Relaxed structures: Au(111) on ZrO2(210) (polar orthorhombic hafnia structure)

The metal film is strained to fit the substrate, and the learned potential PET-MAD placed it. DFT then relaxed the substrate's upper half and the film's two nearest planes, with the rest of the film rigid.

The substrate's slab alone (32 O and 16 Zr atoms), relaxed in r2SCAN+rVV10:
48
Lattice="0 5.0843 0 -11.4129 0 0 0 0 29.3082" pbc="T T F"
O -1.14 0.905 5.537
O -6.975 1.186 5.5
Zr -5.427 0.148 6.143
O -3.834 1.357 6.306
Zr -11.19 2.089 6.309
O -9.582 0.937 6.485
O -3.708 3.948 6.546
O -9.53 3.463 6.623
Zr -7.883 2.297 6.917
O -6.193 3.498 6.891
Zr -2.205 0.109 7.046
O -0.918 3.475 7.254
O -5.745 0.954 7.963
O -0.275 0.999 8.043
Zr -4.341 2.63 7.973
Zr -9.827 4.919 8.22
O -8.247 1.211 8.626
O -2.832 1.285 8.72
O -8.144 3.771 8.846
O -2.765 3.809 9.026
Zr -1.084 2.549 9.271
O -10.61 3.28 9.332
Zr -6.64 0.007 9.559
O -5.507 3.253 9.575
O -10.098 0.754 10.287
Zr -8.906 2.48 10.34
Zr -2.984 0.078 10.595
O -4.902 0.753 10.562
O -1.333 1.314 10.899
O -7.379 1.206 11.067
O -1.276 3.873 11.183
O -7.277 3.732 11.284
Zr -5.676 2.395 11.679
O -3.824 3.588 11.843
O -9.779 3.515 11.924
Zr -11.181 0.106 11.955
O -3.202 0.995 12.627
Zr -1.909 2.693 12.857
O -9.332 0.975 12.969
Zr -7.628 4.842 12.971
O -5.994 0.941 13.276
O -0.407 1.435 13.368
O -5.928 3.501 13.414
O -0.264 3.927 13.601
Zr -4.329 4.671 13.564
Zr -10.09 2.708 13.743
O -2.96 3.502 14.357
O -8.55 3.749 14.394

The strained film alone (32 Au atoms), relaxed in r2SCAN+rVV10:
32
Lattice="0 5.0843 0 -11.4129 0 0 0 0 29.3082" pbc="T T F"
Au -9.104 0.702 16.47
Au -6.251 0.702 16.47
Au -3.397 0.702 16.47
Au -0.544 0.702 16.47
Au -10.53 3.244 16.47
Au -7.677 3.244 16.47
Au -4.824 3.244 16.47
Au -1.971 3.244 16.47
Au -9.106 2.378 18.867
Au -6.252 2.378 18.867
Au -3.399 2.378 18.867
Au -0.546 2.378 18.867
Au -10.532 4.921 18.867
Au -7.679 4.921 18.867
Au -4.826 4.921 18.867
Au -1.973 4.921 18.867
Au -10.53 1.524 21.219
Au -7.677 1.524 21.219
Au -4.824 1.524 21.219
Au -1.971 1.524 21.219
Au -9.104 4.066 21.219
Au -6.251 4.066 21.219
Au -3.397 4.066 21.219
Au -0.544 4.066 21.219
Au -9.104 0.676 23.587
Au -6.251 0.676 23.587
Au -3.397 0.676 23.587
Au -0.544 0.676 23.587
Au -10.53 3.219 23.587
Au -7.677 3.219 23.587
Au -4.824 3.219 23.587
Au -1.971 3.219 23.587
